Relaxed surfaces of MoInAl6Ag8F32 (P-1)

Miller indices refer to the conventional cell with roughly a = 10.2 Å, b = 10.0 Å, c = 9.2 Å, alpha = 121.1°, beta = 54.9°, gamma = 89.3°. A slab's termination, or an adsorbate's site, needn't be the most stable one. Unless it was free, the lattice is the bulk crystal's, which may come from another functional.

A (221) slab (32 Ag, 24 Al, 128 F, 4 In and 4 Mo atoms, net moment 12 μB), relaxed in r2SCAN with the first 80 atoms held:
192
Lattice="14.1935 0 0 -7.0406 13.3422 0 0 0 26.8545" pbc="T T F"
F 2.995 6.462 11.304
F 10.11 6.461 11.298
F 7.35 12.9 11.316
F -2.044 7.97 11.372
F 5.05 7.955 11.379
F 0.312 12.903 11.36
F 4.87 0.635 11.807
F 12 0.648 11.812
Ag 4.491 4.731 11.802
Ag 11.629 4.731 11.798
Ag 1.076 4.883 11.826
Ag 8.158 4.885 11.828
Al -0.258 8.116 11.846
Mo -0.289 1.44 11.856
Al 3.247 1.432 11.853
In 6.808 1.44 11.856
Al 10.369 1.449 11.859
F 1.616 2.233 11.9
F 8.746 2.246 11.906
Al -3.809 8.111 11.856
Al 3.288 8.111 11.856
Al 6.833 8.107 11.867
Ag -1.582 11.338 11.885
Ag 5.5 11.34 11.887
Ag -5.054 11.492 11.915
Ag 2.085 11.492 11.91
F 1.526 8.268 12.334
F 8.619 8.253 12.341
F -0.774 3.323 12.396
F 6.264 3.32 12.353
F -3.535 9.762 12.415
F 3.58 9.761 12.409
F -0.496 6.695 12.946
F 3.792 2.632 13.021
F 10.928 2.643 13.026
F 6.591 6.685 12.976
F -0.677 9.277 13.094
F 6.409 9.261 13.122
F 2.763 0.316 13.281
F 9.871 0.327 13.281
F -3.43 7.481 13.574
F 3.679 7.492 13.574
F 7.186 11.889 13.733
F 2.649 5.177 13.833
F 9.708 5.166 13.829
F 0.078 11.874 13.76
F -0.149 1.123 13.879
F 6.938 1.113 13.909
F -4.179 11.39 14.446
F 2.936 11.389 14.44
F 0.178 4.488 14.501
F 7.216 4.485 14.458
F -2.125 12.882 14.52
F 4.975 12.898 14.514
F -2.304 5.562 14.949
Ag -2.683 9.659 14.944
Ag 4.455 9.658 14.94
Ag 5.366 2.925 15.029
Ag 12.477 2.923 15.026
F 4.826 5.576 14.954
In -0.366 6.368 14.998
Al 3.195 6.377 15.001
Mo 6.73 6.368 14.998
Al 10.266 6.359 14.995
F 1.571 7.174 15.048
F 8.635 7.16 15.042
Ag 0.984 9.813 14.97
Ag 8.095 9.811 14.968
Al -3.887 13.039 14.998
Al -0.341 13.034 15.009
Al 3.21 13.039 14.998
Al 6.762 13.044 14.987
Ag 1.951 3.077 15.052
Ag 9.006 3.078 15.057
F -0.911 8.247 15.495
F 6.245 8.25 15.538
F -5.649 13.196 15.476
F 1.445 13.18 15.482
F 3.446 1.346 15.551
F 10.525 1.347 15.557
F 7.431 2.028 7.478
F 0.324 2.051 7.502
F -3.169 10.866 7.516
F 7.259 4.702 7.623
F 7.175 8.283 7.585
F 4.568 10.455 7.573
F 0.098 4.726 7.663
F 2.98 8.245 7.725
F 0.101 7.993 7.803
F -4.091 8.366 7.771
F 3.192 1.633 8.032
F 10.294 1.582 8.064
F 5.18 3.085 8.238
F 12.262 3.08 8.269
Ag 8.764 6.589 8.446
F 1.901 10.435 8.448
Ag 1.17 0.144 8.648
Al -0.116 3.282 8.637
Al 6.995 3.269 8.612
Ag 1.747 6.384 8.568
In 6.673 9.933 8.589
Ag -2.886 12.888 8.568
Ag 4.262 12.874 8.638
Ag 8.195 0.129 8.664
F 10.638 4.85 8.708
Ag 5.753 6.345 8.675
Al 3.509 9.551 8.733
Mo -0.083 9.763 8.657
F -5.452 10.445 8.681
F 6.496 11.951 8.672
Al 3.486 3.132 8.825
Al 10.561 3.117 8.82
F 3.61 4.861 8.77
Ag -1.533 6.338 8.766
Al -3.734 9.763 8.76
F -1.979 9.084 8.914
F -0.455 11.739 8.908
F 5.064 8.653 9.073
F 1.721 3.348 9.193
F 8.808 3.293 9.198
F 6.72 1.845 9.825
F -0.365 1.848 9.856
F 3.976 10.89 9.912
F -0.551 4.359 10.014
F 6.562 4.36 9.971
F -3.289 11.024 10.022
F -4.234 8.721 10.214
F 2.79 8.718 10.211
F 3.822 2.619 10.487
F 10.92 2.627 10.489
F 0.162 7.06 10.52
F 2.7 0.314 10.63
F 9.84 0.294 10.647
F 7.284 7.003 10.573
F -0.005 9.631 10.69
F 6.997 9.567 10.69
F -3.398 7.514 16.208
F 3.742 7.494 16.224
F -0.594 11.519 16.165
F 6.597 11.583 16.165
F 6.28 0.748 16.335
F 13.352 0.805 16.282
F 2.62 5.189 16.368
F 9.715 5.181 16.366
F -3.389 12.433 16.643
F 3.635 12.429 16.641
F 6.993 3.449 16.84
F 2.69 10.127 16.832
F -0.12 3.448 16.884
F -4.575 10.26 16.943
F -0.278 5.963 17.03
F 6.807 5.961 16.999
F -2.367 4.516 17.657
F 4.72 4.46 17.661
F -5.663 12.497 17.782
F -0.144 9.411 17.946
F 1.38 12.066 17.94
Al 2.956 4.676 18.03
Al 10.074 4.692 18.035
Ag 7.975 1.47 18.089
F 2.832 2.947 18.085
F 9.997 2.958 18.146
Al 3.135 11.387 18.094
Al -4.108 11.6 18.121
Ag 0.689 1.463 18.179
Al -0.553 4.54 18.242
Al 6.557 4.526 18.217
Ag -1.753 7.679 18.19
Ag 5.272 7.664 18.206
Ag 9.333 8.277 18.216
F 7.099 9.199 18.183
F 4.853 10.706 18.173
Mo -0.516 11.388 18.197
Ag 4.695 1.424 18.287
Ag 2.287 8.263 18.287
In 6.921 11.218 18.266
Ag 11.871 1.22 18.408
F -2.5 10.716 18.406
F 1.261 4.723 18.617
F 8.373 4.728 18.585
F 3.25 6.175 18.822
F 10.342 6.227 18.79
F 3.492 12.784 19.084
F -3.579 12.905 19.13
F -0.7 13.157 19.052
F -0.818 3.107 19.231
F 6.343 3.083 19.191
F 2.57 10.284 19.338
F -5.166 10.696 19.282
F 6.42 12.867 19.27
F -0.99 5.78 19.377
F 6.118 5.757 19.353

A (221) slab (32 Ag, 24 Al, 128 F, 4 In and 4 Mo atoms, net moment 12 μB), relaxed in r2SCAN with the first 80 atoms held:
192
Lattice="14.1935 0 0 -7.0406 13.3422 0 0 0 28.0499" pbc="T T F"
F 3.091 1.533 11.896
F 10.17 1.535 11.901
F 0.331 7.972 11.914
F 5.13 3.043 11.97
F 12.224 3.027 11.976
F 7.486 7.976 11.957
Al 6.917 3.189 12.443
F 5.004 9.049 12.405
F -2.06 9.063 12.41
Ag -2.43 13.145 12.396
Ag 4.625 13.146 12.4
Ag -5.902 13.3 12.426
Ag 1.209 13.298 12.423
Al -0.186 3.179 12.465
Al 3.365 3.184 12.454
Al 10.462 3.184 12.454
Ag -1.52 6.412 12.485
Ag 5.592 6.41 12.482
Ag 2.12 6.565 12.512
Ag 9.259 6.564 12.508
Al 3.38 9.846 12.451
Al -3.691 9.864 12.457
Mo -0.155 9.855 12.454
In 6.942 9.855 12.454
F 1.749 10.647 12.498
F -5.314 10.661 12.503
F 1.6 3.325 12.938
F 8.7 3.341 12.932
F 3.639 4.834 13.013
F 10.754 4.833 13.007
F -0.641 11.738 12.994
F 6.397 11.735 12.951
F 6.678 1.768 13.543
F -0.429 1.758 13.574
F 3.926 11.046 13.619
F -3.132 11.057 13.624
F -0.611 4.334 13.719
F 6.497 4.349 13.692
F -4.188 8.742 13.879
F 2.896 8.731 13.878
F 3.745 2.554 14.171
F 10.853 2.565 14.171
F 0.167 6.962 14.331
F 2.688 0.238 14.426
F 9.824 0.249 14.431
F 7.253 6.946 14.358
F -0.015 9.538 14.476
F 7.071 9.528 14.506
F 2.995 6.462 15.043
F 10.11 6.461 15.037
F -2.044 7.97 15.112
F 5.05 7.955 15.118
F 0.312 12.903 15.099
F 7.35 12.9 15.056
F 4.87 0.635 15.546
Ag 4.491 4.731 15.542
Ag 11.629 4.731 15.537
F 12 0.648 15.552
Mo -0.289 1.44 15.596
Al 3.247 1.432 15.593
In 6.808 1.44 15.596
Al 10.369 1.449 15.599
F 1.616 2.233 15.64
F 8.746 2.246 15.645
Ag 1.076 4.883 15.565
Ag 8.158 4.885 15.568
Al -3.809 8.111 15.596
Al -0.258 8.116 15.585
Al 3.288 8.111 15.596
Al 6.833 8.107 15.607
Ag -1.582 11.338 15.624
Ag 5.5 11.34 15.626
Ag 2.085 11.492 15.65
Ag -5.054 11.492 15.654
F -0.774 3.323 16.136
F 6.264 3.32 16.093
F 1.526 8.268 16.074
F 8.619 8.253 16.08
F 3.58 9.761 16.148
F -3.535 9.762 16.154
F 7.784 6.276 7.55
F 7.409 10.457 7.83
F -4.226 12.368 7.841
F 10.624 5.102 7.889
F 2.977 12.634 7.915
F 0.321 10.408 8.105
Ag 8.452 8.356 8.241
F 0.018 13.1 8.24
F 0.484 2.813 8.424
F 5.346 4.826 8.626
F 2.328 4.958 8.61
Ag 2.093 1.1 8.737
F -3.918 9.86 8.721
F 3.249 9.986 8.738
Ag 8.846 1.249 8.765
F 8.119 3.478 8.791
F 5.229 11.526 8.83
F 3.96 2.842 8.897
F -1.92 11.428 8.867
F 0.064 6.571 8.998
Al 7.017 11.459 9.121
F 7.044 13.183 9.133
In 0.253 4.61 9.204
Mo 7.332 5.307 9.207
Ag 1.317 8.617 9.217
Al -0.121 11.656 9.225
Al -3.698 11.549 9.276
Al 3.426 11.676 9.285
F -1.811 4.054 9.35
Al 3.81 4.496 9.434
Al 10.787 5.018 9.532
Ag 4.657 8.353 9.549
Ag 5.627 1.299 9.575
Ag 12.48 1.494 9.73
F 6.531 7.146 9.652
Ag -2.238 8.572 9.663
F 9.231 5.885 9.894
F -5.499 11.525 9.871
F 1.665 11.715 9.872
F -3.431 13.131 10.072
F 3.84 13.211 10.135
F -2.509 6.271 10.322
F 4.019 5.948 10.385
F -0.378 10.146 10.445
F 6.619 10.349 10.443
F -0.518 12.685 10.631
F 10.25 3.8 10.708
F 2.882 3.832 10.831
F -3.231 10.87 11.013
F 3.852 10.906 11.033
F 7.343 2.027 11.188
F 0.206 2.053 11.172
F 7.023 4.575 11.23
F 0.106 4.606 11.289
F 2.822 8.595 11.318
F -4.193 8.58 11.357
F 3.749 2.715 16.693
F 10.927 2.7 16.732
F -0.55 6.69 16.761
F 6.726 6.721 16.82
F -0.65 9.243 16.878
F 6.406 9.268 16.862
F 2.787 0.426 17.037
F 9.898 0.39 17.017
F -3.325 7.463 17.219
F 3.5 7.496 17.342
F 7.227 11.953 17.419
F 7.131 0.947 17.607
F -0.066 1.149 17.605
F 2.065 5.024 17.728
F 9.731 5.347 17.665
F 2.869 11.427 17.915
F -4.053 11.506 17.978
F 4.519 5.41 18.156
F 5.044 12.923 18.178
F -1.985 13.113 18.179
Ag 1.27 9.802 18.32
Ag 1.794 2.724 18.387
F 7.219 4.149 18.398
Ag 9.092 2.942 18.501
Al 2.962 6.278 18.518
Ag 8.122 9.996 18.475
Al 9.939 6.8 18.616
F 1.367 7.241 18.7
Ag 12.433 2.678 18.833
Mo 6.417 5.988 18.843
In -0.697 6.686 18.846
Al 3.283 12.962 18.765
Al 6.83 12.982 18.825
Al -3.786 13.088 18.774
F -0.335 11.454 18.917
Al -0.308 13.178 18.928
F -0.507 4.724 19.051
F -4.404 8.454 19.153
F 1.48 13.112 19.22
F -5.564 13.21 19.183
F 10.501 1.309 19.311
F 3.474 1.435 19.329
F 5.631 7.818 19.259
Ag 4.904 10.047 19.285
Ag -2.537 10.195 19.313
F -2.772 6.337 19.44
F 8.404 6.469 19.424
F -0.928 8.482 19.626
Ag 5.297 2.94 19.809
F 6.691 11.537 19.81
F 13.429 0.888 19.944
F 3.732 12.003 20.135
F 6.34 0.839 20.22
F 3.126 6.193 20.161
F -3.259 12.27 20.208
F 5.966 5.019 20.499

A (001) slab (16 Ag, 12 Al, 64 F, 2 In and 2 Mo atoms, net moment 6 μB), relaxed in r2SCAN with the first 24 atoms held:
96
Lattice="9.9526 0 0 0.133 10.2485 0 0 0 26.1153" pbc="T T F"
F 1.698 7.464 11.748
F 2.233 1.601 11.761
F 6.582 2.368 11.76
F 7.26 6.696 11.76
F 4.809 0.112 11.855
F 9.842 5.253 11.851
F 5.494 4.777 12.049
F 0.651 9.884 12.026
Ag 4.345 2.371 12.976
Ag 7.603 4.319 12.99
Ag 9.397 7.484 12.979
Ag 2.72 9.411 12.992
Ag 0.088 1.846 13.14
Ag 1.846 5.055 13.123
Ag 5.121 6.981 13.137
Ag 6.915 10.147 13.126
F 3.914 4.582 14.09
F 9.024 9.689 14.066
F 9.576 4.105 14.26
F 4.676 9.213 14.264
F 7.803 1.849 14.355
F 2.199 2.616 14.355
F 2.867 7.002 14.367
F 7.258 7.77 14.355
Ag 2.137 5.079 7.634
Ag 7.135 10.221 7.626
Ag 0.094 2.221 7.795
Ag 5.158 7.327 7.774
F 4.409 5.025 8.127
F 9.401 10.179 8.13
F 9.866 4.503 8.38
F 4.951 9.618 8.381
F 7.806 2.118 8.461
F 2.385 2.891 8.482
F 2.933 7.219 8.458
F 7.42 8.01 8.489
F 1.366 0.911 9.487
F 5.867 3.187 9.481
F 6.404 6.007 9.481
F 0.964 8.259 9.461
F 3.839 1.241 9.82
F 8.875 6.364 9.818
F 6.349 0.651 9.934
F 1.457 5.76 9.933
Al 2.359 2.256 10.136
Al 7.253 2.276 10.137
Mo 4.869 4.827 10.116
Al 9.805 4.841 10.125
Al 2.36 7.382 10.125
Al 7.387 7.365 10.141
In 9.912 9.923 10.107
Al 4.89 9.962 10.127
F 3.343 8.963 10.349
F 8.261 3.84 10.358
F 0.827 3.302 10.461
F 5.858 8.411 10.456
F 8.679 1.347 10.766
F 3.338 3.628 10.793
F 3.802 6.48 10.775
F 8.35 8.739 10.806
F 1.095 0.589 15.322
F 5.706 2.87 15.349
F 6.168 5.727 15.309
F 0.764 7.985 15.341
F 3.605 0.915 15.655
F 8.66 6.055 15.659
F 6.124 0.378 15.758
F 1.222 5.503 15.767
Al 7.132 1.941 15.979
Al 2.074 1.961 15.979
In 4.606 4.543 16.008
Al 9.628 4.504 15.988
Al 2.205 7.084 15.991
Al 7.131 7.1 15.975
Al 4.713 9.625 15.991
Mo 9.649 9.639 16
F 8.036 3.567 16.181
F 3.109 8.706 16.182
F 0.593 2.976 16.295
F 5.643 8.102 16.297
F 8.518 1.031 16.634
F 3.067 3.306 16.629
F 8.114 8.459 16.634
F 3.601 6.207 16.655
F 2.048 1.326 17.634
F 7.098 6.456 17.626
F 6.579 2.099 17.655
F 9.567 4.848 17.734
F 1.632 7.247 17.657
F 4.652 9.962 17.735
F 5.117 4.287 17.985
F 0.156 9.44 17.988
Ag 4.338 1.996 18.321
Ag 9.36 7.139 18.342
Ag 7.383 4.245 18.49
Ag 2.428 9.387 18.482

A (22-1) slab (32 Ag, 24 Al, 128 F, 4 In and 4 Mo atoms, net moment 12 μB), relaxed in r2SCAN with the first 80 atoms held:
192
Lattice="14.1935 0 0 6.7304 14.0884 0 0 0 26.5696" pbc="T T F"
F 5.293 0.593 11.092
F 12.423 0.604 11.102
F 9.841 13.503 11.245
F 7.475 6.397 11.335
F 14.561 6.414 11.309
F 16.977 13.512 11.252
Ag 5.788 4.502 11.679
Ag 12.9 4.499 11.678
F 8.834 8.542 11.713
F 15.927 8.541 11.696
Al 3.669 0.994 11.782
In 7.23 1.001 11.789
Al 10.792 1.007 11.795
Mo 14.327 1.001 11.789
Ag 2.373 4.591 11.804
Ag 9.428 4.596 11.803
Al 7.05 8.038 11.798
Al 10.596 8.045 11.789
Al 17.692 8.045 11.789
Al 14.141 8.053 11.78
Ag 11.763 11.495 11.775
Ag 18.818 11.499 11.773
F 5.264 7.549 11.881
F 12.358 7.548 11.865
Ag 8.292 11.591 11.899
Ag 15.403 11.588 11.898
F 13.717 9.693 12.242
F 4.215 2.578 12.325
F 11.35 2.588 12.333
F 6.631 9.676 12.269
F 2.038 1.398 12.475
F 9.168 1.409 12.485
F 10.888 9.283 13.01
F 17.967 9.289 13.008
F 6.724 13.429 12.986
F 13.831 13.406 13.008
F 10.204 6.793 13.117
F 17.313 6.798 13.127
F 6.686 2.294 13.241
F 13.842 2.334 13.224
F 7.639 4.698 13.329
F 14.794 4.738 13.312
F 4.167 0.233 13.426
F 11.276 0.238 13.435
F 14.379 7.713 13.544
F 10.244 11.831 13.544
F 17.322 11.836 13.543
F 7.293 7.691 13.567
F 5.248 5.633 14.077
F 12.312 5.622 14.068
F 10.13 4.444 14.22
F 3.072 4.453 14.228
F 7.387 11.444 14.284
F 14.494 11.427 14.31
Ag 4.913 2.44 14.749
Ag 12.052 2.436 14.75
Ag 5.726 9.528 14.654
Ag 12.808 9.532 14.654
F 8.753 13.571 14.671
F 15.853 13.572 14.688
Al 3.617 6.037 14.77
Mo 7.153 6.031 14.764
Al 10.688 6.024 14.758
In 14.25 6.031 14.764
Ag 9.393 9.621 14.779
Ag 16.447 9.625 14.778
F 19.377 12.578 14.84
Al 6.967 13.082 14.755
Al 10.518 13.075 14.764
Al 14.07 13.067 14.773
Al 17.615 13.075 14.764
Ag 1.498 2.53 14.874
Ag 8.58 2.533 14.874
F 12.283 12.579 14.857
F 6.919 0.617 15.244
F 14.005 0.635 15.218
F 4.176 7.617 15.308
F 11.234 7.608 15.3
F 9.057 6.428 15.451
F 16.187 6.439 15.46
F 7.254 11.287 7.245
F 13.726 11.353 7.308
F 13.825 8.11 7.572
F 3.565 1.715 7.723
F 10.654 1.761 7.737
F 4.078 4.371 7.688
F 11.223 4.429 7.729
F 6.689 7.907 7.652
F 7.548 1.612 7.94
F 14.621 1.529 8.013
Ag 12.342 6.385 8.046
F 16.814 8.423 8.085
F 9.132 8.996 8.084
F 4.738 9.668 8.061
Ag 13.817 13.395 8.139
Ag 4.989 6.398 8.192
F 11.637 9.492 8.168
Ag 6.775 13.238 8.237
F 6.934 4.7 8.536
In 6.821 9.802 8.536
F 14.077 4.668 8.557
Mo 13.653 9.86 8.639
F 17.451 11.601 8.629
F 10.548 11.715 8.646
Ag 16.726 13.848 8.701
Ag 9.585 13.851 8.714
Al 7.303 3.044 8.838
Al 3.757 3.063 8.815
Al 10.854 3.102 8.837
F 1.947 3.439 8.772
F 9.048 3.505 8.773
Al 17.349 9.884 8.822
Al 14.404 2.995 8.857
F 5.55 2.651 9.019
F 12.644 2.673 9.042
Ag 8.425 6.584 8.97
Ag 15.554 6.598 8.954
Al 10.15 10.082 8.964
F 15.618 10.19 9.334
F 8.619 10.603 9.755
F 6.013 11.243 9.855
F 13.262 11.376 9.978
F 6.823 8.426 10.089
F 13.797 8.373 10.062
F 3.239 1.773 10.18
F 10.353 1.786 10.19
F 3.96 4.223 10.184
F 11.043 4.243 10.218
F 7.424 13.813 10.343
F 14.602 13.962 10.251
F 17.923 9.407 10.45
F 10.328 6.946 10.451
F 17.452 6.878 10.511
F 10.826 9.456 10.499
F 14.577 2.73 10.606
F 7.476 2.78 10.584
F 6.904 4.302 15.946
F 4.028 0.153 16.042
F 14.004 4.251 15.968
F 11.153 0.086 16.101
F 10.287 11.712 16.102
F 17.385 11.664 16.054
F 6.594 7.31 16.208
F 10.437 2.789 16.335
F 13.608 7.157 16.302
F 3.328 2.809 16.37
F 11.127 5.246 16.363
F 4.048 5.258 16.372
F 7.195 12.693 16.463
F 14.412 12.746 16.491
F 14.946 9.743 16.574
F 8.006 9.877 16.702
F 5.4 10.517 16.796
F 12.591 10.929 17.22
F 8.837 4.359 17.512
F 15.929 4.382 17.533
Ag 5.927 0.434 17.599
Ag 13.054 0.448 17.582
Al 18.061 11.033 17.588
Al 10.626 3.93 17.716
Al 3.53 3.971 17.738
Al 7.076 4.038 17.695
Al 14.178 3.988 17.715
Al 10.861 11.237 17.731
F 12.432 3.527 17.78
F 5.34 3.594 17.782
Ag 4.46 7.268 17.838
Ag 11.485 7.274 17.851
F 17.666 9.4 17.904
F 10.755 9.52 17.927
Mo 14.557 11.259 17.914
F 14.546 2.332 18.016
F 7.403 2.365 17.995
In 7.193 11.321 18.02
Ag 7.276 7.889 18.305
Ag 2.299 0.637 18.354
Ag 14.395 7.723 18.415
F 16.574 11.623 18.384
Ag 9.136 0.648 18.513
F 6.86 5.508 18.534
F 9.278 11.458 18.491
F 19.079 12.118 18.472
F 11.398 12.698 18.467
F 13.933 5.419 18.614
F 10.257 2.604 18.825
F 3.722 5.319 18.828
F 10.826 5.272 18.816
F 3.208 2.664 18.865
F 7.324 13.218 18.899
F 14.388 13.009 18.981
F 14.484 9.765 19.244
F 6.769 9.833 19.308

A (101) slab (16 Ag, 12 Al, 64 F, 2 In and 2 Mo atoms, net moment 6 μB), relaxed in r2SCAN with the first 52 atoms held:
96
Lattice="8.983 0 0 -3.6214 8.3849 0 0 0 31.3427" pbc="T T F"
F 6.898 1.622 11.562
F 2.706 3.229 11.594
F 0.446 1.901 11.733
F 2.721 0.759 11.817
F 0.384 5.204 12.055
F 2.954 6.1 12.2
F 4.679 7.988 12.202
Ag 5.124 0.435 12.524
Al 1.997 2.045 12.777
Al 4.677 6.222 12.77
Ag -1.117 3.661 13.007
F -2.587 6.342 13.332
F 4.675 4.462 13.354
F 0.015 7.316 13.505
F 1.279 3.341 13.727
F 3.553 2.174 13.821
F 1.291 0.867 13.954
F 6.093 2.453 13.981
F 4.033 6.742 14.318
Ag 1.693 5.732 14.499
Al 4.738 3.276 14.754
In -1.564 7.469 14.754
Ag 7.783 0.821 15.008
F 1.822 8.196 15.189
F 3.383 4.1 15.527
F -0.798 5.686 15.553
F 5.923 4.379 15.686
F -0.786 3.212 15.781
F -3.143 7.622 16.003
F 3.08 0.211 16.175
F 4.801 2.091 16.154
Ag 1.61 2.892 16.501
Al 4.799 0.331 16.737
Al -1.504 4.507 16.731
Ag 4.352 6.118 16.983
F 6.522 0.452 17.308
F 1.176 6.95 17.305
F 0.109 1.348 17.452
F -2.228 5.794 17.691
F 0.047 4.651 17.774
F 6.769 3.324 17.914
F 2.578 4.931 17.945
F 4.163 0.849 18.29
Ag -1.824 8.211 18.459
Mo 7.524 1.574 18.703
Al 1.222 5.766 18.703
Ag 4.268 3.321 18.947
F 1.903 2.298 19.116
F -0.134 6.601 19.461
F 4.658 8.208 19.493
F 2.397 6.88 19.632
F 4.672 5.738 19.716
F -0.531 3.663 7.148
F 3.257 7.219 7.746
F 0.723 7.747 7.667
Al -0.931 3.81 8.74
Ag 5.21 6.037 8.73
Ag -1.105 8.27 8.73
F 6.304 3.715 8.806
Al 2.077 7.903 8.76
F -1.135 5.512 9.244
F 5.043 0.992 9.383
F -0.857 2.11 9.469
F 0.741 3.911 9.48
F 3.451 4.659 9.489
F 0.629 0.019 9.928
F 1.351 6.766 9.934
F 3.485 8.104 9.967
Ag 5.005 3.041 10.615
Al 8.269 0.83 10.768
Mo 1.938 4.962 10.75
F 5.347 5.665 11.236
Ag -1.238 6.831 11.194
F 5.992 1.943 20.031
F 1.263 4.597 20.049
F -0.488 2.768 20.099
Ag -2.082 5.943 20.323
Al 1.239 2.871 20.605
Ag 4.376 0.394 20.752
Al 3.9 6.93 20.799
F 3.024 2.976 21.122
F 1.119 1.182 21.212
F 5.451 7.218 21.748
F 3.02 8.173 21.653
F 3.337 5.602 21.904
F -0.945 7.796 21.897
F 0.87 3.552 22.214
Ag 6.72 1.906 22.682
Al 1.291 0.257 22.789
In 2.872 3.77 23.06
F 4.806 3.252 23.333
F -0.213 0.912 23.36
F 2.35 1.641 23.417
Ag -0.007 6.308 23.725
F -1.95 7.492 24.056
F 1.808 5.021 24.241
